Relaxed structures: amorphous Si60Ca31Zn9 oxide

A learned potential made each cell by melting and quenching, and DFT then relaxed it at 0 K.

A cell of the glass, with its volume free (Ca12O61Si23Zn3), relaxed in r2SCAN+rVV10:
99
Lattice="11.0445 0 0 0 11.0445 0 0 0 11.0445" pbc="T T T"
O 7.798 4.48 0.02
Ca 4.543 10.199 0.188
O 9.885 0.388 0.587
Ca 10.035 4.797 0.64
O 8.979 7.08 0.61
O 0.265 2.67 0.72
Ca 10.829 8.433 0.716
O 5.196 1.306 0.772
Si 3.129 7.49 0.812
Ca 7.588 0.622 0.928
Zn 6.227 5.433 0.945
O 4.634 8.065 0.855
O 6.713 9.742 1.024
O 2.009 8.603 1.093
O 0.457 6.264 1.152
O 2.791 2.389 1.406
O 5.164 4.005 1.49
O 3.018 6.17 1.782
Si 4.023 1.398 1.878
Si 1.328 2.718 2.03
O 6.888 6.927 2.057
O 3.481 10.967 2.089
Si 8.532 6.942 2.159
Si 1.492 5.91 2.315
Zn 5.895 8.668 2.372
O 1.31 4.257 2.627
O 8.847 5.294 2.605
Si 5.387 3.479 2.961
O 0.851 1.662 3.137
O 9.363 7.873 3.148
O 4.66 2.061 3.249
O 7.03 3.34 3.24
Ca 1.84 10.519 3.424
O 1.337 6.718 3.699
Si 8.034 4.503 3.762
O 4.757 4.462 4.138
O 5.281 9.044 4.063
O 7.1 5.608 4.512
Ca 10.142 1.486 4.669
O 9.151 3.805 4.737
O 8.293 0.365 4.791
Ca 10.734 7.629 4.949
Si 4.737 10.052 5.127
O 3.27 10.68 5.117
Si 5.656 5.302 5.186
O 0.361 10.826 5.213
Ca 2.241 5.341 5.254
O 5.665 0.302 5.545
O 11.031 5.464 5.622
O 4.699 6.563 5.587
Si 7.24 0.64 5.93
Si 9.841 4.55 6.055
O 7.364 2.261 6.294
Ca 3.518 1.482 6.531
O 5.936 4.52 6.549
O 1.049 8.705 6.608
O 4.717 9.074 6.575
O 2.641 3.492 6.657
O 8.659 5.453 6.71
Si 0.6 10.247 6.684
Si 5.172 7.52 6.827
O 6.776 7.379 6.893
O 10.237 3.279 7.035
Si 6.431 3.148 7.269
O 7.399 10.857 7.33
O 9.269 7.93 7.381
O 2.035 5.852 7.476
Si 8.15 6.774 7.478
O 1.594 0.225 7.582
O 10.266 10.331 7.596
O 5.191 2.3 7.721
Si 2.377 4.376 7.974
O 4.433 7.084 8.189
Zn 4.296 9.909 8.305
Si 9.719 9.103 8.496
Si 10.635 3.323 8.632
O 7.21 3.686 8.609
Ca 1.6 7.697 8.57
O 1.143 3.71 8.856
Si 7.171 10.636 8.916
O 3.678 4.554 9.026
O 7.887 6.292 9.008
Si 2.172 0.06 9.133
O 3.614 0.802 9.079
O 5.895 9.633 9.233
O 9.696 4.494 9.31
O 2.669 9.557 9.305
O 8.393 9.569 9.336
O 10.282 1.979 9.442
Si 8.048 4.724 9.513
Si 4.203 6.06 9.484
O 10.776 8.479 9.505
O 7.066 0.905 9.8
Ca 5.146 2.493 9.946
O 1.195 0.545 10.322
O 5.58 5.965 10.25
O 2.993 6.813 10.296
Ca 6.971 7.989 10.696
Si 10.882 1.317 10.831

A cell of the glass, with its volume free (Ca12O62Si23Zn4), relaxed in r2SCAN+rVV10:
101
Lattice="11.1105 0 0 0 11.1105 0 0 0 11.1105" pbc="T T T"
Zn 1.705 6.968 0.058
O 3.668 7.583 0.085
O 0.481 5.469 0.522
Ca 10.618 1.184 0.825
O 1.759 0.901 0.884
O 9.29 7.77 0.888
Si 10.583 4.319 0.962
Si 10.621 8.679 1.188
Si 7.583 4.569 1.331
Si 3.111 4.551 1.36
O 4.714 4.573 1.533
O 9.163 4.827 1.516
O 7.105 6.129 1.647
O 6.824 8.586 1.601
O 10.297 10.178 1.687
Si 7.993 7.534 1.817
Ca 5.014 7.173 1.862
O 2.714 6.074 1.993
O 4.087 0.823 2.08
Si 2.534 0.361 2.173
Ca 6 10.552 2.21
O 8.719 1.48 2.332
O 11.095 3.421 2.288
O 2.33 9.834 2.344
O 0.332 8.028 2.482
O 2.524 3.619 2.637
O 7.067 3.575 2.555
Ca 4.785 2.824 3.055
Zn 9.477 10.994 3.232
Si 7.748 2.27 3.35
Si 1.408 8.939 3.307
Si 1.05 3.763 3.418
O 8.631 7.551 3.371
O 4.78 8.875 3.366
O 1.901 0.887 3.618
O 6.367 1.354 3.623
Si 2.364 6.158 3.58
O 7.849 10.09 3.739
O 0.995 5.346 3.914
O 2.252 7.681 4.018
Si 8.034 8.65 4.4
O 3.577 5.497 4.451
O 10.454 0.759 4.678
O 0.836 9.578 4.651
Si 0.862 1.253 4.816
O 8.258 2.7 4.8
O 0.914 2.904 4.755
Si 5.19 8.745 4.892
O 6.664 8.084 5.027
Zn 6.145 0.654 5.418
Ca 11.079 7.538 5.477
O 4.947 10.123 5.717
O 4.331 7.641 5.755
O 8.985 8.744 5.766
O 5.587 5.169 5.922
Si 4.214 6.034 5.865
Zn 9.054 1.489 5.958
Ca 2.65 9.852 6.137
O 1.518 0.87 6.255
O 7.646 10.95 6.431
O 5.243 1.691 6.744
O 8.154 5.61 6.788
Si 8.253 9.594 7.005
Si 6.675 5.095 7.127
O 1.683 8.067 7.075
O 3.251 5.851 7.159
O 10.382 6.878 7.408
O 9.706 1.515 7.693
O 7.053 8.738 7.782
Si 1.696 0.833 7.913
O 6.728 3.665 7.863
Si 9.271 5.904 8.004
Si 2.612 7.128 8.018
O 3.067 0 8.085
Si 5.762 2.314 8.144
O 9.395 9.885 8.116
Ca 5.37 10.644 8.114
O 6.061 6.161 8.24
O 0.504 10.879 8.417
Si 10.035 0.254 8.627
O 3.813 8.108 8.602
O 9.797 4.573 8.666
O 1.633 2.146 8.793
Si 6.921 7.45 8.823
Ca 0.075 8.44 8.831
O 6.697 1.251 8.907
O 4.587 2.797 9.144
O 8.406 6.88 9.096
O 1.71 6.521 9.202
Ca 8.577 2.741 9.512
Ca 0.882 4.199 9.464
O 9.6 0.58 10.102
O 5.995 7.907 10.055
Si 4.417 8.51 10.104
Ca 5.078 4.617 10.216
Ca 3.301 1.235 10.298
O 4.527 10.092 10.278
O 10.435 3.205 10.928
O 7.138 4.058 10.998
O 2.794 4.169 10.972
O 0.48 8.53 11.019

A cell of the glass, with its volume free (Ca12O61Si23Zn3), relaxed in r2SCAN+rVV10:
99
Lattice="11.132 0 0 0 11.132 0 0 0 11.132" pbc="T T T"
Si 3.303 8.83 0.086
O 4.121 4.367 0.247
O 10.271 2.009 0.827
O 4.051 10.014 0.85
Ca 8.2 2.956 0.984
Ca 0.686 5.761 0.971
O 9.212 10.065 1.045
O 1.609 3.608 1.064
Si 8.501 5.858 1.103
O 2.48 7.89 1.137
Ca 2.188 0.382 1.228
O 3.78 1.955 1.216
Si 3.184 3.431 1.272
O 7.134 4.975 1.317
Ca 5.575 0.316 1.512
O 9.723 4.814 1.534
O 8.502 7.164 2.1
Zn 5.615 5.11 2.435
O 0.429 7.358 2.546
Si 1.668 8.376 2.498
O 1.298 9.927 2.512
Si 8.641 10.051 2.513
O 3.498 4.338 2.647
Ca 11.107 3.161 2.663
O 7.047 9.702 2.658
O 5.058 6.934 2.852
O 8.826 0.555 3.137
Zn 6.865 7.787 3.067
O 1.517 1.475 3.218
Zn 9.911 7.463 3.465
O 6.408 1.256 3.618
O 2.719 8.07 3.72
O 9.546 9.359 3.683
O 4.051 1.449 3.84
O 5.831 3.744 3.771
O 1.096 4.907 3.828
Si 2.653 4.655 4.02
Ca 11.091 11.014 3.995
Si 4.044 7.239 4.077
Si 7.808 0.941 4.338
Si 5.347 2.321 4.342
Si 2.556 1.748 4.378
O 7.231 6.473 4.562
O 3.516 5.824 4.765
O 10.792 2.283 4.914
O 2.743 3.289 4.96
O 8.224 2.327 5.083
O 4.866 8.128 5.163
O 9.762 6.837 5.358
O 7.692 10.944 5.461
Ca 6.977 4.289 5.748
O 2.398 0.923 5.793
Si 8.164 6.891 5.799
O 5.367 2.497 5.943
O 0.677 10.03 5.922
Si 9.641 2.493 5.994
Ca 0.117 5.141 6.013
O 8.057 8.483 6.249
Si 4.602 8.825 6.591
O 3.244 9.67 6.574
Si 7.4 9.894 6.632
Si 1.973 10.665 6.585
O 9.441 3.938 6.66
Ca 10.384 8.655 6.947
O 5.829 9.828 6.931
O 9.581 1.302 7.117
Ca 3.462 2.62 7.147
O 7.742 6.008 7.07
O 1.406 3.82 7.401
O 4.597 7.663 7.699
O 8.306 10.313 7.93
O 10.817 6.591 7.978
O 1.807 0.047 8.128
Si 8.647 0.749 8.316
O 7.195 1.466 8.433
O 2.2 7.135 8.552
Ca 8.907 5.183 8.793
Si 3.776 7.014 8.914
O 10.989 9.538 8.928
Si 1.277 3.683 8.983
O 4.195 5.439 8.97
O 5.326 3.102 9.196
Si 0.762 6.657 9.185
O 2.817 3.184 9.403
Si 1.114 10.385 9.403
O 0.101 2.709 9.499
O 9.419 0.83 9.716
Si 6.761 2.415 9.714
O 1.017 5.102 9.737
Si 4.165 4.056 9.808
O 7.912 3.519 9.899
O 2.272 9.599 10.202
O 4.149 7.78 10.29
O 0.735 0.42 10.518
Si 10.658 1.545 10.498
O 0.343 7.355 10.542
O 8.719 6.409 10.719
Ca 9.614 8.55 10.707
O 6.591 1.631 11.111

A cell of the glass, with its volume free (Ca12O62Si23Zn4), relaxed in r2SCAN+rVV10:
101
Lattice="11.2261 0 0 0 11.2261 0 0 0 11.2261" pbc="T T T"
O 9.059 4.754 0.124
Si 2.307 9.92 0.118
O 1.856 4.507 0.308
Si 0.146 0.731 0.408
O 5.328 7.4 0.358
O 9.975 7.347 0.488
O 0.632 2.241 0.818
Si 2.136 2.968 0.877
O 1.144 10.779 0.921
O 9.892 0.638 0.999
Zn 6.323 6.025 1.12
Si 9.331 5.969 1.144
Zn 3.575 7.395 1.126
O 6.652 1.745 1.194
O 5.887 4.221 1.228
O 3.337 9.346 1.176
Ca 5.638 9.344 1.474
Ca 9.69 3.122 1.589
Ca 9.643 9.493 1.802
O 8.005 6.454 1.977
Si 6.493 3.025 2.143
O 10.365 5.318 2.233
O 2.489 2.872 2.451
O 7.528 10.139 2.477
O 2.405 6.699 2.634
O 7.861 3.437 2.935
O 4.744 7.764 2.975
Zn 0.521 6.458 3.124
O 5.339 2.744 3.302
O 10.454 8.021 3.385
O 4.331 5.255 3.731
Si 3.67 6.737 3.703
Si 2.111 2.51 3.996
Ca 8.706 5.544 4.026
Si 7.564 10.29 4.088
O 0.683 3.168 4.302
Si 4.645 3.788 4.309
O 2.093 0.925 4.371
Zn 4.56 9.043 4.399
O 9.144 9.946 4.505
O 6.657 8.984 4.703
O 7.036 0.366 4.804
O 11.17 5.731 4.8
Si 9.878 8.505 4.801
O 3.272 3.192 4.899
Ca 7.71 2.475 5.117
O 9.527 3.708 5.125
O 3.436 7.476 5.119
O 4.211 10.669 5.147
Si 11.039 4.207 5.237
O 6.473 6.326 5.239
O 8.681 7.554 5.428
O 5.764 3.862 5.5
Si 2.822 0.143 5.625
Si 7.074 7.769 5.766
O 10.995 8.586 5.942
O 1.878 10.107 6.099
Si 6.151 5.18 6.422
O 0.356 4.11 6.793
Ca 5.554 0.433 6.85
O 3.209 1.067 6.862
Si 0.742 9.352 6.928
O 7.409 1.75 7.221
O 7.46 4.894 7.22
O 4.758 5.527 7.212
Ca 3.859 8.102 7.234
O 6.452 8.079 7.179
O 0.223 1.67 7.743
O 11.097 10.346 7.842
Si 11.059 3.243 8.011
O 1.498 8.309 7.959
O 9.474 3.246 8.32
O 4.766 9.894 8.313
Si 8.289 2.053 8.493
Si 10.761 0.461 8.606
O 9.186 0.677 8.845
Si 4.439 5.508 8.848
Ca 2.661 1.749 8.904
O 4.875 1.147 9.136
O 3.112 4.51 9.11
O 4.034 7.027 9.146
O 0.711 3.649 9.329
O 10.518 8.069 9.299
Ca 7.934 4.921 9.383
Si 0.875 7.82 9.415
Ca 6.086 8.166 9.508
O 5.668 4.89 9.645
Si 4.665 10.846 9.614
O 1.161 6.258 9.666
O 8.067 7.149 9.83
O 7.564 2.427 9.857
Si 1.725 4.788 9.93
O 0.321 0.589 10.013
O 3.077 10.79 10.185
Si 9.265 8.049 10.365
O 1.53 8.678 10.614
Ca 5.427 2.833 10.655
O 5.782 10.337 10.681
O 8.829 9.506 10.882
Ca 7.79 0.353 11.116
O 3.159 2.299 11.105

A cell of the glass, with its volume free (Ca12O61Si23Zn3), relaxed in r2SCAN+rVV10:
99
Lattice="11.1625 0 0 0 11.1625 0 0 0 11.1625" pbc="T T T"
O 0.441 2.161 0.168
O 7.732 9.519 0.457
Ca 7.46 5.508 0.618
O 2.433 3.937 0.689
O 5.273 6.346 0.965
O 2.556 10.484 1.096
Si 1.182 3.065 1.217
Zn 5.33 1.334 1.266
O 6.251 2.972 1.349
Si 10.63 5.459 1.266
Ca 0.402 0.163 1.364
O 0.671 6.505 1.622
O 4.065 8.476 1.945
O 0.076 4.074 1.974
Ca 4.251 4.338 1.991
O 9.354 5.963 2.099
O 9.421 0.523 2.239
Si 3.64 10.022 2.152
O 4.966 10.959 2.211
Si 5.035 7.246 2.288
Zn 8.035 10.182 2.3
O 1.557 1.997 2.453
Si 6.718 3.318 2.895
O 6.949 4.894 2.884
O 0.47 9.792 3.011
Zn 1.357 5.416 3.142
O 6.346 7.736 3.093
Ca 10.568 7.832 3.145
O 4.154 6.28 3.327
O 8.216 2.744 3.351
Si 8.671 1.153 3.525
O 8.61 8.823 3.533
O 2.593 4.053 3.603
O 7.293 0.317 3.661
O 3.054 10.155 3.696
O 5.453 2.816 3.773
Si 1.885 2.615 3.951
Ca 8.952 4.947 4.103
Si 1.555 9.734 4.167
Si 7.439 8.017 4.299
Ca 5.1 0.586 4.385
O 0.415 2.961 4.644
O 0.173 6.06 4.669
O 1.497 8.19 4.691
O 2.857 1.771 4.849
O 9.631 1.174 4.865
Si 4.178 6.439 4.983
O 8.069 6.748 5.075
O 4.234 8.019 5.281
O 1.167 10.668 5.423
O 2.69 5.94 5.477
Si 1.316 6.822 5.55
O 6.647 8.906 5.458
Si 10.516 2.269 5.647
Ca 4.268 3.509 5.704
O 5.306 5.582 5.682
O 9.507 3.459 6.191
Si 5.255 8.752 6.314
O 4.934 1.558 6.446
O 4.546 10.209 6.451
O 0.243 1.564 6.846
Si 1.067 0.137 6.862
Ca 7.024 6.367 7.1
O 1.095 7.192 7.094
Si 4.194 0.424 7.227
O 7.118 3.968 7.344
O 2.543 0.376 7.572
Si 8.703 3.566 7.672
O 5.467 7.935 7.662
O 0.099 10.371 7.797
O 4.37 3.859 8.024
O 9.273 4.969 8.369
O 8.968 2.291 8.53
Si 5.886 3.999 8.528
O 4.817 0.347 8.73
Si 1.435 7.143 8.695
O 0.511 3.961 9.007
O 2.764 6.396 9.157
O 1.475 8.703 9.245
Ca 10.898 1.799 9.325
O 6.165 5.369 9.325
O 0.057 6.562 9.312
O 7.444 9.424 9.283
Si 0.223 9.77 9.316
O 6.243 2.677 9.408
Si 10.579 5.081 9.375
Ca 2.699 4.142 9.565
Si 5.416 1.395 9.835
Ca 4.87 7.181 9.778
O 10.014 9.176 9.935
Ca 3.058 10.629 10.188
O 0.722 10.985 10.207
Si 8.517 8.662 10.295
O 8.297 7.138 10.507
Si 6.506 9.994 10.518
O 5.058 9.355 10.57
O 6.486 0.458 10.681
O 4.153 1.644 10.804
O 10.105 4.973 10.954

A cell of the glass, with its volume free (Ca11O61Si23Zn4), relaxed in r2SCAN+rVV10:
99
Lattice="11.0363 0 0 0 11.0363 0 0 0 11.0363" pbc="T T T"
Zn 6.173 0.198 0.183
Ca 3.212 4.912 0.222
O 4.308 0.638 0.313
O 6.568 9.277 0.501
O 2.479 9.692 0.622
O 2.415 6.982 0.912
O 10.397 9.861 0.975
Zn 9.854 0.681 1.08
O 0.724 1.106 1.193
Si 3.5 10.737 1.313
O 7.778 0.344 1.369
O 9.386 6.914 1.439
O 7.564 2.9 1.45
O 5.178 7.307 1.509
Zn 6.029 5.576 1.779
Si 5.798 8.738 1.835
Ca 8.621 9.144 1.985
O 4.598 9.824 2.116
Si 7.61 1.564 2.443
Zn 3.47 7.125 2.507
O 2.771 0.382 2.642
Si 1.288 1.128 2.676
O 4.06 5.174 2.78
O 9.153 1.585 3.085
O 1.469 2.677 3.053
O 6.68 8.802 3.184
O 7.229 5.549 3.275
Ca 9.713 5.931 3.42
O 6.423 1.381 3.478
O 0.332 0.457 3.825
O 0.529 4.981 3.943
O 9.093 10.109 3.955
O 3.781 8.121 4.066
Si 9.766 0.495 4.219
Si 1.332 3.683 4.303
Ca 4.565 10.328 4.297
Si 4.002 4.843 4.359
Si 6.956 4.904 4.72
O 2.899 3.754 4.789
O 5.449 4.238 4.914
O 8.062 3.829 5.12
O 9.835 7.529 5.134
Ca 7.768 8.81 5.194
O 3.695 6.074 5.384
Ca 7.029 1.773 5.541
O 1.474 7.391 5.548
Si 3.085 7.725 5.497
O 0.611 2.935 5.595
O 9.303 1.069 5.662
O 2.863 9.549 5.66
O 6.962 6.118 5.863
Si 0.032 7.919 6.082
O 6.136 10.557 6.057
O 1.883 0.757 6.419
O 0.245 9.573 6.353
Si 1.742 10.199 6.612
Ca 9.576 3.366 6.706
Si 1.217 2.146 6.894
O 3.713 7.714 7.116
Si 7.627 6.481 7.307
Ca 4.475 5.343 7.433
O 7.852 8.042 7.377
O 8.963 5.55 7.601
O 10.88 7.338 7.62
O 7.836 2.281 7.708
O 2.301 3.098 7.662
Si 5.964 10.748 7.663
Ca 9.332 0.274 7.865
O 5.451 1.282 7.899
O 11.007 1.899 7.873
O 0.36 4.763 8.072
O 2.25 9.8 8.118
Si 3.528 8.818 8.316
Si 10.388 6.002 8.36
O 4.928 9.663 8.352
O 6.484 6.116 8.469
O 7.293 10.543 8.537
Si 6.501 2.342 8.613
O 5.854 3.828 8.74
Si 1.791 4.23 8.774
O 2.912 5.357 8.931
Ca 6.928 8.496 9.467
O 10.627 10.57 9.478
O 3.385 8.112 9.759
Si 6.661 5.084 9.871
O 10.134 6.038 9.947
Ca 0.624 1.578 10.082
O 7.98 4.11 10.119
O 6.844 1.822 10.163
O 1.601 3.578 10.222
O 0.766 8.299 10.334
O 9.182 8.402 10.278
Si 10.562 9.349 10.493
O 7.548 6.46 10.59
O 9.48 2.028 10.744
Si 8.056 2.715 10.927
Si 9.1 6.853 10.913
O 5.515 4.973 11.023
Si 2.253 8.241 10.957
